Relaxed structures from a DFT study of an adlayer of Me-amd on Sc/Si-terminated ScSi(010) (axes c < a < b)

They can include metastable forms and reference structures, such as a clean host or a free molecule. Learned potentials proposed many of the starting structures, and made any amorphous part.

A slab (C12H27N6Sc32Si32), relaxed in rev-vdW-DF2 with the first 32 atoms held:
109
Lattice="10.8048 0 0 -0.896 10.7675 0 0 0 27.5" pbc="T T F"
Sc 0.619 0.673 6
Sc 6.022 0.673 6
Sc 3.096 3.365 6
Sc 8.499 3.365 6
Sc 0.171 6.057 6
Sc 5.574 6.057 6
Sc 2.648 8.749 6
Sc 8.051 8.749 6
Si 3.321 0.673 6.562
Si 8.723 0.673 6.562
Si 0.395 3.365 6.562
Si 5.798 3.365 6.562
Si 2.873 6.057 6.562
Si 8.275 6.057 6.562
Si -0.053 8.749 6.562
Si 5.35 8.749 6.562
Si 4.559 2.019 8.182
Si 9.961 2.019 8.182
Si 1.634 4.711 8.182
Si 7.036 4.711 8.182
Si 4.111 7.403 8.182
Si 9.514 7.403 8.182
Si 1.186 10.095 8.182
Si 6.588 10.095 8.182
Sc 1.858 2.019 8.744
Sc 7.26 2.019 8.744
Sc 4.335 4.711 8.744
Sc 9.738 4.711 8.744
Sc 1.41 7.403 8.744
Sc 6.812 7.403 8.744
Sc 3.887 10.095 8.744
Sc 9.289 10.095 8.744
Sc 4.557 1.994 10.942
Sc 9.96 2.044 10.927
Sc 1.635 4.713 10.931
Sc 7.037 4.713 10.927
Sc 4.115 7.381 10.928
Sc 9.519 7.432 10.942
Sc 1.187 10.096 10.946
Sc 6.59 10.096 10.933
Si 1.857 2.018 11.505
Si 7.255 2.017 11.531
Si 4.339 4.684 11.481
Si 9.736 4.742 11.481
Si 1.414 7.408 11.506
Si 6.82 7.409 11.531
Si 3.896 10.072 11.498
Si 9.284 10.121 11.499
Si 5.996 0.619 13.12
Si 0.575 0.706 13.117
Si 8.519 3.424 13.092
Si 5.556 6.002 13.093
Si 2.696 8.721 13.118
Si 8.081 8.807 13.121
Si 3.114 3.354 13.159
Si 0.156 6.072 13.159
Sc 0.402 3.383 13.56
Sc 2.868 6.043 13.561
Sc 3.272 0.634 13.718
Sc 5.867 3.314 13.739
Sc 8.208 6.113 13.739
Sc 0.002 8.795 13.723
Sc 8.652 0.768 13.757
Sc 5.424 8.659 13.756
N 2.864 0.189 15.806
N 8.135 1.338 15.804
H 4.341 1.659 15.844
N 6.441 2.938 15.817
N 7.643 6.501 15.818
H 9.831 7.703 15.8
N 5.947 8.099 15.804
N 0.408 9.262 15.809
H 4.843 4.3 15.868
H 9.228 5.124 15.868
H 4.408 9.536 15.862
H 8.771 10.661 15.864
C 3.675 1.132 16.55
C 7.312 2.157 16.472
C 6.775 7.286 16.472
C -0.392 8.294 16.533
C 1.181 10.116 16.477
C 9.064 0.508 16.565
C 5.548 3.815 16.574
C 8.535 5.624 16.576
C 5.02 8.931 16.564
H 3.073 1.904 17.067
H 6.071 4.639 17.088
H 8.01 4.812 17.106
H 0.218 7.573 17.11
H 9.794 1.093 17.157
H 4.297 8.346 17.166
H 9.661 8.747 17.207
H 5.526 9.652 17.234
H 7.662 10.564 17.246
H 4.343 0.654 17.294
H 4.927 3.285 17.316
H 9.168 6.157 17.307
C 7.388 2.174 17.985
C 6.706 7.28 17.986
C 1.193 10.154 17.99
H 1.909 0.411 18.349
H 8.419 2.369 18.318
H 5.68 7.069 18.326
H 7.109 1.188 18.394
H 6.735 2.925 18.438
H 7.374 6.543 18.442
H 6.971 8.273 18.386
H 0.443 9.495 18.437
H 2.183 9.855 18.373

A slab (C16H36N8Sc32Si32), relaxed in rev-vdW-DF2 with the first 32 atoms held:
124
Lattice="10.8048 0 0 -0.896 10.7675 0 0 0 27.5" pbc="T T F"
Sc 0.619 0.673 6
Sc 6.022 0.673 6
Sc 3.096 3.365 6
Sc 8.499 3.365 6
Sc 0.171 6.057 6
Sc 5.574 6.057 6
Sc 2.648 8.749 6
Sc 8.051 8.749 6
Si 3.321 0.673 6.562
Si 8.723 0.673 6.562
Si 0.395 3.365 6.562
Si 5.798 3.365 6.562
Si 2.873 6.057 6.562
Si 8.275 6.057 6.562
Si -0.053 8.749 6.562
Si 5.35 8.749 6.562
Si 4.559 2.019 8.182
Si 9.961 2.019 8.182
Si 1.634 4.711 8.182
Si 7.036 4.711 8.182
Si 4.111 7.403 8.182
Si 9.514 7.403 8.182
Si 1.186 10.095 8.182
Si 6.588 10.095 8.182
Sc 1.858 2.019 8.744
Sc 7.26 2.019 8.744
Sc 4.335 4.711 8.744
Sc 9.738 4.711 8.744
Sc 1.41 7.403 8.744
Sc 6.812 7.403 8.744
Sc 3.887 10.095 8.744
Sc 9.289 10.095 8.744
Sc 4.559 1.993 10.934
Sc 9.961 2.044 10.933
Sc 1.634 4.71 10.939
Sc 7.036 4.711 10.93
Sc 4.111 7.377 10.934
Sc 9.514 7.427 10.933
Sc 1.186 10.094 10.939
Sc 6.588 10.094 10.928
Si 1.858 2.019 11.512
Si 7.261 2.019 11.529
Si 4.338 4.683 11.491
Si 9.734 4.737 11.489
Si 1.411 7.402 11.512
Si 6.812 7.402 11.53
Si 3.89 10.067 11.489
Si 9.286 10.121 11.487
Si 5.993 0.618 13.104
Si 0.573 0.704 13.106
Si 3.141 3.331 13.113
Si 8.528 3.421 13.106
Si 5.545 6.001 13.107
Si 0.126 6.088 13.107
Si 2.693 8.715 13.112
Si 8.08 8.805 13.104
Sc 3.272 0.624 13.713
Sc 8.642 0.742 13.749
Sc 5.879 3.294 13.749
Sc 0.441 3.413 13.717
Sc 2.825 6.007 13.718
Sc 5.43 8.681 13.747
Sc -0.005 8.796 13.712
Sc 8.192 6.129 13.752
N 2.824 0.207 15.803
N 8.092 1.188 15.826
H 4.296 1.678 15.842
H 10.439 2.178 15.779
N 6.448 2.843 15.818
N 0.869 3.851 15.805
N 2.386 5.582 15.809
N 7.633 6.591 15.825
H 3.872 7.04 15.847
H 10.029 7.535 15.774
N 5.989 8.246 15.822
N 0.433 9.227 15.799
H 4.418 9.645 15.838
H 4.821 4.177 15.89
H 9.206 5.194 15.902
H 8.721 10.507 15.852
C 3.616 1.166 16.546
C 7.27 2.016 16.485
C 0.117 2.841 16.521
C 1.618 4.723 16.477
C 6.814 7.424 16.486
C -0.305 8.207 16.515
C 1.169 10.108 16.471
C 8.959 0.275 16.569
C 5.565 3.724 16.579
C 8.5 5.702 16.593
C 3.192 6.529 16.553
C 5.106 9.15 16.556
H 3.005 1.952 17.031
H 2.589 7.316 17.046
H 10.099 3.249 17.142
H 6.092 4.569 17.054
H 7.952 4.897 17.113
H 9.672 8.609 17.133
H 5.639 9.965 17.075
H 7.513 10.26 17.12
H 0.75 2.19 17.153
H 0.335 7.566 17.15
H 4.264 0.701 17.315
H 9.636 0.778 17.283
H 3.844 6.058 17.314
H 9.121 6.219 17.346
H 4.457 8.643 17.292
H 4.983 3.208 17.364
C 7.233 2.028 18
C 1.624 4.741 17.992
C 6.847 7.414 18.001
C 1.173 10.13 17.986
H 2.004 0.394 18.361
H 8.033 1.431 18.448
H 6.271 1.63 18.364
H 7.313 3.056 18.387
H 0.783 4.184 18.419
H 2.558 4.296 18.378
H 1.584 5.772 18.37
H 6.648 6.402 18.389
H 7.848 7.697 18.367
H 6.12 8.099 18.448
H 0.345 9.555 18.413
H 2.117 9.709 18.375

A slab (C16H36N8Sc32Si32), relaxed in rev-vdW-DF2 with the first 32 atoms held:
124
Lattice="10.8048 0 0 -0.896 10.7675 0 0 0 27.5" pbc="T T F"
Sc 0.619 0.673 6
Sc 6.022 0.673 6
Sc 3.096 3.365 6
Sc 8.499 3.365 6
Sc 0.171 6.057 6
Sc 5.574 6.057 6
Sc 2.648 8.749 6
Sc 8.051 8.749 6
Si 3.321 0.673 6.562
Si 8.723 0.673 6.562
Si 0.395 3.365 6.562
Si 5.798 3.365 6.562
Si 2.873 6.057 6.562
Si 8.275 6.057 6.562
Si -0.053 8.749 6.562
Si 5.35 8.749 6.562
Si 4.559 2.019 8.182
Si 9.961 2.019 8.182
Si 1.634 4.711 8.182
Si 7.036 4.711 8.182
Si 4.111 7.403 8.182
Si 9.514 7.403 8.182
Si 1.186 10.095 8.182
Si 6.588 10.095 8.182
Sc 1.858 2.019 8.744
Sc 7.26 2.019 8.744
Sc 4.335 4.711 8.744
Sc 9.738 4.711 8.744
Sc 1.41 7.403 8.744
Sc 6.812 7.403 8.744
Sc 3.887 10.095 8.744
Sc 9.289 10.095 8.744
Sc 4.538 2.012 10.939
Sc 9.96 2.026 10.921
Sc 1.652 4.716 10.939
Sc 7.034 4.706 10.922
Sc 4.128 7.381 10.94
Sc 9.515 7.428 10.935
Sc 1.165 10.114 10.939
Sc 6.58 10.07 10.935
Si 1.845 2.039 11.53
Si 7.243 2.001 11.487
Si 4.346 4.688 11.532
Si 9.749 4.73 11.486
Si 1.415 7.412 11.474
Si 6.824 7.392 11.533
Si 3.877 10.083 11.476
Si 9.271 10.107 11.529
Si 8.495 3.366 13.024
Si 5.989 0.629 13.091
Si 0.57 0.726 13.119
Si 5.62 6.003 13.126
Si 0.198 6.098 13.092
Si 2.645 8.746 13.056
Si 3.097 3.362 13.181
Si 8.045 8.754 13.176
Sc 3.28 0.631 13.711
Sc 8.66 0.742 13.718
Sc 8.335 5.998 13.72
Sc 2.906 6.091 13.704
Sc 5.289 8.693 13.739
Sc -0.004 8.8 13.726
Sc 5.902 3.283 13.776
Sc 0.29 3.444 13.766
N 2.851 0.237 15.8
N 8.215 1.172 15.805
H 4.276 1.75 15.831
N 6.515 2.772 15.836
N 10.424 3.91 15.806
H 1.845 5.005 15.801
N 8.74 5.52 15.799
N 3.309 6.483 15.793
H 10.141 7.488 15.842
N 4.771 8.263 15.821
N 0.479 9.238 15.808
H 9.983 0.038 15.896
H 1.097 2.411 15.877
H 7.404 7.142 15.855
H 5.846 10.055 15.889
H 5.28 4.471 15.998
C 3.629 1.206 16.541
C 7.336 1.927 16.476
C 9.563 4.698 16.463
C 2.498 5.531 16.521
C 4.038 7.364 16.474
C 1.199 10.139 16.472
C 9.142 0.326 16.556
C 0.47 3.009 16.575
C 7.874 6.423 16.557
C -0.241 8.225 16.552
C 5.413 9.313 16.586
C 5.731 3.695 16.652
H 7.79 10.155 16.916
H 3.093 4.757 17.044
H 3.009 1.962 17.062
H 7.041 5.913 17.067
H 9.719 8.637 17.136
H -0.097 2.273 17.164
H 4.898 3.218 17.2
H 0.407 7.643 17.234
H 6.234 8.94 17.228
H 4.707 9.876 17.225
H 4.309 0.751 17.286
H 1.164 3.527 17.26
H 1.819 6.001 17.259
H 8.411 7.022 17.311
H 9.588 0.827 17.432
H 6.343 4.228 17.397
C 7.255 1.793 17.987
C 9.552 4.722 17.979
C 4.013 7.315 17.988
C 1.168 10.22 17.984
H 1.831 0.482 18.299
H 7.453 0.759 18.298
H 10.158 5.571 18.345
H 4.128 6.278 18.337
H 6.265 2.075 18.366
H 9.971 3.811 18.418
H 8.538 4.862 18.374
H 3.043 7.672 18.374
H 4.802 7.92 18.445
H 0.428 9.55 18.432
H 2.155 9.979 18.411
H 7.995 2.433 18.495

A slab (C16H36N8Sc32Si32), relaxed in rev-vdW-DF2 with the first 32 atoms held:
124
Lattice="10.8048 0 0 -0.896 10.7675 0 0 0 27.5" pbc="T T F"
Sc 0.619 0.673 6
Sc 6.022 0.673 6
Sc 3.096 3.365 6
Sc 8.499 3.365 6
Sc 0.171 6.057 6
Sc 5.574 6.057 6
Sc 2.648 8.749 6
Sc 8.051 8.749 6
Si 3.321 0.673 6.562
Si 8.723 0.673 6.562
Si 0.395 3.365 6.562
Si 5.798 3.365 6.562
Si 2.873 6.057 6.562
Si 8.275 6.057 6.562
Si -0.053 8.749 6.562
Si 5.35 8.749 6.562
Si 4.559 2.019 8.182
Si 9.961 2.019 8.182
Si 1.634 4.711 8.182
Si 7.036 4.711 8.182
Si 4.111 7.403 8.182
Si 9.514 7.403 8.182
Si 1.186 10.095 8.182
Si 6.588 10.095 8.182
Sc 1.858 2.019 8.744
Sc 7.26 2.019 8.744
Sc 4.335 4.711 8.744
Sc 9.738 4.711 8.744
Sc 1.41 7.403 8.744
Sc 6.812 7.403 8.744
Sc 3.887 10.095 8.744
Sc 9.289 10.095 8.744
Sc 4.56 2.018 10.936
Sc 9.961 2.02 10.936
Sc 1.635 4.711 10.936
Sc 7.035 4.711 10.936
Sc 4.111 7.404 10.936
Sc 9.514 7.401 10.936
Sc 1.185 10.095 10.936
Sc 6.59 10.094 10.936
Si 1.858 2.019 11.538
Si 7.26 2.019 11.538
Si 4.335 4.711 11.47
Si 9.738 4.711 11.47
Si 1.41 7.403 11.538
Si 6.812 7.403 11.538
Si 3.888 10.095 11.47
Si 9.29 10.094 11.47
Si 0.572 0.625 13.107
Si 5.978 0.621 13.108
Si 3.145 3.413 13.108
Si 8.543 3.417 13.107
Si 0.127 6.005 13.108
Si 5.526 6.009 13.107
Si 2.693 8.8 13.107
Si 8.099 8.797 13.108
Sc 3.228 0.732 13.749
Sc 8.656 0.761 13.749
Sc 0.488 3.305 13.75
Sc 5.865 3.278 13.749
Sc 2.806 6.145 13.749
Sc 8.182 6.116 13.749
Sc 0.015 8.662 13.749
Sc 5.442 8.689 13.75
H 10.047 0.361 15.83
N 2.613 1.141 15.809
N 8.198 1.339 15.81
N 6.314 2.697 15.815
N 1.103 2.906 15.815
H 8.699 4.766 15.828
H 4.196 5.744 15.829
N 7.567 6.525 15.809
N 2.348 6.723 15.809
N 0.464 8.081 15.815
N 6.058 8.29 15.815
H 2.849 10.15 15.828
H 4.445 3.632 15.893
H 0.02 4.693 15.894
H 9.4 9.015 15.893
H 4.974 10.077 15.894
C 3.34 0.12 16.549
C 1.867 2.028 16.476
C 7.253 2.009 16.476
C 8.294 5.503 16.549
C 3.427 6.085 16.55
C 1.403 7.393 16.475
C 6.821 7.411 16.476
C 9.277 0.701 16.55
C 5.245 3.314 16.587
C 0.401 3.921 16.588
C -0.605 8.698 16.587
C 5.355 9.304 16.588
H 4.196 0.517 17.127
H 10.337 3.52 17.149
H 5.573 4.212 17.149
H 3.102 5.197 17.127
H 9.151 5.9 17.128
H 4.486 8.904 17.149
H -0.277 9.596 17.149
H 8.057 10.581 17.127
H 9.805 1.387 17.235
H 7.654 4.918 17.233
H 3.955 6.771 17.235
H 1.803 10.302 17.233
H 4.765 2.624 17.304
H 1.048 4.455 17.306
H 9.719 8.008 17.304
H 6.003 9.838 17.306
C 7.203 1.987 17.991
C 1.885 2.078 17.991
C 1.353 7.371 17.991
C 6.84 7.462 17.991
H 6.315 1.427 18.332
H 2.375 3.006 18.333
H 0.466 6.81 18.332
H 7.332 8.388 18.333
H 2.421 1.236 18.438
H 8.083 1.516 18.439
H 0.864 2.095 18.401
H 7.108 3.004 18.401
H 7.374 6.618 18.439
H 2.234 6.902 18.439
H 5.818 7.481 18.401
H 1.257 8.388 18.401

A slab (C20H45N10Sc32Si32), relaxed in rev-vdW-DF2 with the first 32 atoms held:
139
Lattice="10.8048 0 0 -0.896 10.7675 0 0 0 27.5" pbc="T T F"
Sc 0.619 0.673 6
Sc 6.022 0.673 6
Sc 3.096 3.365 6
Sc 8.499 3.365 6
Sc 0.171 6.057 6
Sc 5.574 6.057 6
Sc 2.648 8.749 6
Sc 8.051 8.749 6
Si 3.321 0.673 6.562
Si 8.723 0.673 6.562
Si 0.395 3.365 6.562
Si 5.798 3.365 6.562
Si 2.873 6.057 6.562
Si 8.275 6.057 6.562
Si -0.053 8.749 6.562
Si 5.35 8.749 6.562
Si 4.559 2.019 8.182
Si 9.961 2.019 8.182
Si 1.634 4.711 8.182
Si 7.036 4.711 8.182
Si 4.111 7.403 8.182
Si 9.514 7.403 8.182
Si 1.186 10.095 8.182
Si 6.588 10.095 8.182
Sc 1.858 2.019 8.744
Sc 7.26 2.019 8.744
Sc 4.335 4.711 8.744
Sc 9.738 4.711 8.744
Sc 1.41 7.403 8.744
Sc 6.812 7.403 8.744
Sc 3.887 10.095 8.744
Sc 9.289 10.095 8.744
Sc 9.953 2.034 10.946
Sc 1.618 4.714 10.93
Sc 7.008 4.686 10.941
Sc 4.113 7.391 10.934
Sc 9.514 7.425 10.915
Sc 6.603 10.092 10.926
Sc 4.555 1.987 10.974
Sc 1.216 10.121 10.966
Si 1.845 2.019 11.505
Si 7.269 2.008 11.527
Si 4.326 4.691 11.494
Si 9.707 4.715 11.484
Si 1.427 7.427 11.504
Si 6.797 7.399 11.513
Si 3.912 10.061 11.486
Si 9.302 10.128 11.491
Si 6.061 0.593 13.045
Si 0.133 6.082 13.039
Si 8.071 8.788 13.049
Si 0.598 0.701 13.12
Si 3.069 3.354 13.071
Si 8.45 3.385 13.133
Si 5.543 6.014 13.094
Si 2.72 8.787 13.139
Sc 0.408 3.43 13.691
Sc 2.812 6.045 13.704
Sc 8.209 6.125 13.68
Sc 0.005 8.762 13.674
Sc 5.687 3.231 13.878
Sc 5.488 8.638 13.882
Sc 8.681 0.736 13.957
Sc 3.327 0.776 14.054
H 8.753 9.992 15.237
H 9.331 5.208 15.419
H -0.586 7.271 15.46
H 3.868 10.385 15.473
N 4.796 1.718 15.609
N 0.819 4.045 15.717
N 7.783 6.6 15.714
N 0.456 9.049 15.738
N 5.109 3.93 15.849
N 2.231 5.844 15.769
H 3.71 7.295 15.807
H 0.139 2.071 15.929
H 6.26 0.293 16.141
N 2.259 0.382 16.098
C 5.165 0.424 16.125
H 9.678 3.295 16.137
H 5.212 5.976 16.065
N 6.081 8.149 16.093
N 8.587 0.82 16.165
C 8.637 5.547 16.227
C 8.498 10.385 16.249
C -0.066 3.079 16.339
C -0.235 7.91 16.296
C 5.006 2.759 16.443
C 1.457 4.973 16.419
C 2.862 6.963 16.434
H 8.077 4.646 16.53
C 7.076 7.359 16.542
H 2.205 7.839 16.524
H 2.507 2.39 16.632
C 0.892 9.997 16.569
C 5.239 5.083 16.688
H 7.994 9.537 16.731
H 9.471 10.568 16.726
H 4.316 9.034 16.808
H 0.394 7.25 16.913
H 9.682 8.194 16.882
H 9.318 5.84 17.044
H 4.748 0.226 17.124
C 2.364 1.418 17.116
H 6.197 5.063 17.23
C 5.288 8.716 17.186
C 8.447 1.443 17.376
H 0.034 2.997 17.43
H 4.438 5.137 17.445
H 3.294 6.733 17.419
N 7.994 2.666 17.473
H 1.452 1.475 17.733
H 5.766 9.591 17.664
H 3.194 1.245 17.814
C 5.086 2.671 17.949
C 1.312 5.01 17.93
C 7.378 7.31 18.035
H 5.075 7.98 17.978
C 0.839 9.745 18.068
H 0.252 5.045 18.225
H 8.376 6.909 18.233
H 5.314 1.669 18.324
H 5.847 3.354 18.323
H 0.833 8.672 18.291
H 4.125 3.002 18.377
H 1.739 4.099 18.379
H 1.816 5.873 18.376
H 7.316 8.307 18.49
H -0.066 10.178 18.527
H 8.076 10.399 18.532
C 8.886 0.716 18.646
H 6.658 6.672 18.573
H 1.704 10.197 18.573
H 7.767 4.353 18.691
C 8.13 3.315 18.76
H 9.867 1.093 18.989
H 9.187 3.374 19.1
H 8.176 0.916 19.461
H 7.57 2.838 19.591

A slab (C20H45N10Sc32Si32), relaxed in rev-vdW-DF2 with the first 32 atoms held:
139
Lattice="10.8048 0 0 -0.896 10.7675 0 0 0 27.5" pbc="T T F"
Sc 0.619 0.673 6
Sc 6.022 0.673 6
Sc 3.096 3.365 6
Sc 8.499 3.365 6
Sc 0.171 6.057 6
Sc 5.574 6.057 6
Sc 2.648 8.749 6
Sc 8.051 8.749 6
Si 3.321 0.673 6.562
Si 8.723 0.673 6.562
Si 0.395 3.365 6.562
Si 5.798 3.365 6.562
Si 2.873 6.057 6.562
Si 8.275 6.057 6.562
Si -0.053 8.749 6.562
Si 5.35 8.749 6.562
Si 4.559 2.019 8.182
Si 9.961 2.019 8.182
Si 1.634 4.711 8.182
Si 7.036 4.711 8.182
Si 4.111 7.403 8.182
Si 9.514 7.403 8.182
Si 1.186 10.095 8.182
Si 6.588 10.095 8.182
Sc 1.858 2.019 8.744
Sc 7.26 2.019 8.744
Sc 4.335 4.711 8.744
Sc 9.738 4.711 8.744
Sc 1.41 7.403 8.744
Sc 6.812 7.403 8.744
Sc 3.887 10.095 8.744
Sc 9.289 10.095 8.744
Sc 1.602 4.71 10.921
Sc 7.02 4.689 10.924
Sc 4.113 7.399 10.915
Sc 9.532 7.427 10.92
Sc 6.607 10.112 10.944
Sc 4.542 1.982 10.963
Sc 9.943 2.031 10.955
Sc 1.223 10.111 10.965
Si 1.833 2.016 11.491
Si 4.307 4.695 11.465
Si 9.71 4.717 11.493
Si 1.43 7.413 11.512
Si 6.823 7.407 11.485
Si 3.916 10.08 11.515
Si 9.321 10.127 11.515
Si 7.249 2.004 11.563
Si 3.065 3.34 13.027
Si 5.534 6.029 13.036
Si 0.635 0.715 13.139
Si 8.48 3.386 13.148
Si 0.134 6.088 13.065
Si 2.72 8.731 13.105
Si 8.096 8.787 13.054
Si 5.999 0.633 13.172
Sc 5.714 3.357 13.695
Sc 2.802 5.973 13.709
Sc 8.222 6.125 13.673
Sc 5.463 8.661 13.724
Sc 0.073 8.776 13.741
Sc 0.396 3.446 13.754
Sc 8.678 0.706 13.979
Sc 3.321 0.683 14.154
H 9.191 10.172 15.209
H 6.623 4.444 15.362
H 9.888 7.741 15.489
N 4.907 3.256 15.628
H 3.815 6.78 15.564
N 2.184 5.45 15.73
N 6.087 8.058 15.677
H 4.696 9.614 15.664
N 7.809 6.549 15.768
N 0.772 8.972 15.782
N 2.976 2.057 15.9
N 0.401 3.99 15.888
H 9.485 5.369 15.986
H 1.048 1.319 16.074
H 9.259 3.212 16.075
N 8.623 0.566 16.181
C 5.905 4.145 16.168
N 2.624 10.297 16.206
C 8.719 10.276 16.211
C 3.085 6.411 16.329
C -0.146 7.969 16.267
C 3.9 2.858 16.407
C 6.894 7.284 16.389
C 5.259 8.984 16.387
H 8.305 9.28 16.44
C 1.261 4.826 16.473
H 5.498 5.104 16.525
H 0.34 7.01 16.482
C 8.659 5.739 16.605
C 1.693 9.456 16.633
C 1.856 1.676 16.729
C 10.17 3.329 16.678
H 2.578 7.305 16.712
H 5.182 0.704 16.775
H 6.538 3.633 16.906
H 9.573 10.485 16.88
H 10.445 2.311 16.977
H 8.133 4.873 17.032
H 4.485 8.492 16.999
H 5.834 9.687 17.006
H 3.733 6.003 17.126
H 10.061 8.283 17.141
C 4.376 0.118 17.237
H 1.478 2.509 17.319
H 2.073 0.863 17.436
C 8.245 0.969 17.435
H 9.105 6.301 17.445
N 7.551 2.057 17.628
H 9.896 3.867 17.596
H 3.82 0.782 17.916
C 3.93 3.266 17.865
C 6.792 7.219 17.902
H 3.943 10.141 17.897
H 3.962 4.356 17.991
C 1.164 5.092 17.967
C 1.638 9.083 18.109
H 0.234 5.632 18.204
H 6.756 6.171 18.235
H 4.857 2.875 18.307
H 2.002 5.692 18.337
H 5.909 7.738 18.288
H 0.914 8.293 18.327
H 3.087 2.876 18.442
H 7.679 7.667 18.379
H 8.012 9.869 18.406
H 1.134 4.156 18.541
H 2.62 8.749 18.477
C 8.702 0.15 18.643
H 1.367 9.966 18.713
C 7.342 2.498 18.989
H 6.89 3.505 18.979
H 9.626 0.577 19.073
H 7.939 0.176 19.433
H 6.654 1.852 19.577
H 8.279 2.58 19.578

A slab (C20H45N10Sc32Si32), relaxed in rev-vdW-DF2 with the first 32 atoms held:
139
Lattice="10.8048 0 0 -0.896 10.7675 0 0 0 27.5" pbc="T T F"
Sc 0.619 0.673 6
Sc 6.022 0.673 6
Sc 3.096 3.365 6
Sc 8.499 3.365 6
Sc 0.171 6.057 6
Sc 5.574 6.057 6
Sc 2.648 8.749 6
Sc 8.051 8.749 6
Si 3.321 0.673 6.562
Si 8.723 0.673 6.562
Si 0.395 3.365 6.562
Si 5.798 3.365 6.562
Si 2.873 6.057 6.562
Si 8.275 6.057 6.562
Si -0.053 8.749 6.562
Si 5.35 8.749 6.562
Si 4.559 2.019 8.182
Si 9.961 2.019 8.182
Si 1.634 4.711 8.182
Si 7.036 4.711 8.182
Si 4.111 7.403 8.182
Si 9.514 7.403 8.182
Si 1.186 10.095 8.182
Si 6.588 10.095 8.182
Sc 1.858 2.019 8.744
Sc 7.26 2.019 8.744
Sc 4.335 4.711 8.744
Sc 9.738 4.711 8.744
Sc 1.41 7.403 8.744
Sc 6.812 7.403 8.744
Sc 3.887 10.095 8.744
Sc 9.289 10.095 8.744
Sc 1.597 4.706 10.919
Sc 7.024 4.689 10.934
Sc 4.118 7.403 10.908
Sc 9.532 7.416 10.923
Sc 6.605 10.116 10.944
Sc 4.543 1.987 10.966
Sc 9.944 2.033 10.958
Sc 1.22 10.107 10.956
Si 1.828 2.019 11.494
Si 4.304 4.703 11.458
Si 9.718 4.701 11.515
Si 1.431 7.402 11.502
Si 6.822 7.412 11.487
Si 3.917 10.082 11.513
Si 9.313 10.124 11.499
Si 7.257 2.009 11.575
Si 3.053 3.361 13.008
Si 5.534 6.032 13.033
Si 0.611 0.714 13.107
Si 0.146 6.073 13.071
Si 2.722 8.714 13.086
Si 8.094 8.796 13.06
Si 6.014 0.632 13.172
Si 8.494 3.382 13.184
Sc 5.682 3.348 13.697
Sc 2.822 5.993 13.716
Sc 8.215 6.116 13.664
Sc 5.457 8.676 13.733
Sc 0.057 8.762 13.703
Sc 0.425 3.478 13.907
Sc 3.321 0.615 14.032
Sc 8.697 0.723 13.999
H 9.233 10.221 15.276
H 6.369 4.495 15.397
H 9.757 7.792 15.43
H 3.987 6.84 15.519
N 4.726 3.187 15.577
N 2.789 1.986 15.666
N 7.692 6.49 15.716
N 6.1 8.137 15.713
N 0.72 8.896 15.746
H 9.268 5.146 15.798
N 2.294 5.616 15.784
H 4.778 9.745 15.753
H 1.409 0.448 15.92
H 0.702 2.017 15.991
N 0.51 4.18 16.12
N 8.683 0.665 16.213
C 5.705 4.053 16.187
C -0.252 7.928 16.203
N 2.562 10.225 16.193
C 1.599 1.461 16.283
C 3.659 2.786 16.272
C 3.243 6.573 16.309
C 8.73 10.331 16.262
H 0.177 6.931 16.356
C 6.866 7.285 16.384
C 8.519 5.587 16.477
C 5.331 9.094 16.46
H 8.261 9.354 16.465
H 9.638 2.994 16.595
C 1.392 5.057 16.598
H 2.784 7.518 16.625
C 1.619 9.395 16.614
H 5.283 4.945 16.673
H 4.995 0.764 16.813
H 6.387 3.486 16.838
H 7.966 4.747 16.928
H 9.561 10.491 16.971
C 10.423 3.564 17.107
H 3.871 6.189 17.136
H 9.987 8.233 17.101
H 4.565 8.623 17.095
H 5.947 9.772 17.07
C 4.218 0.122 17.25
H 9.081 6.096 17.279
H 1.624 1.426 17.388
C 8.25 1.053 17.454
N 7.55 2.14 17.622
C 3.57 3.197 17.721
H 0.149 2.862 17.776
H 3.622 4.286 17.83
H 9.929 4.287 17.768
H 3.571 0.747 17.885
C 6.827 7.202 17.897
H 3.821 10.194 17.943
C 1.335 5.435 18.071
C 1.475 9.108 18.1
H 2.657 2.845 18.212
H 6.735 6.154 18.218
H 4.439 2.789 18.26
H 0.391 5.956 18.291
H 7.767 7.58 18.334
H 6.002 7.775 18.332
H 0.784 8.289 18.312
H 2.157 6.093 18.37
H 7.956 9.94 18.444
H 2.442 8.863 18.563
H 1.101 10.011 18.613
C 8.654 0.224 18.674
H 1.351 4.545 18.714
H 6.714 3.539 18.924
C 7.216 2.556 18.965
H 9.57 0.639 19.131
H 7.869 0.261 19.44
H 6.516 1.87 19.491
H 8.099 2.677 19.626
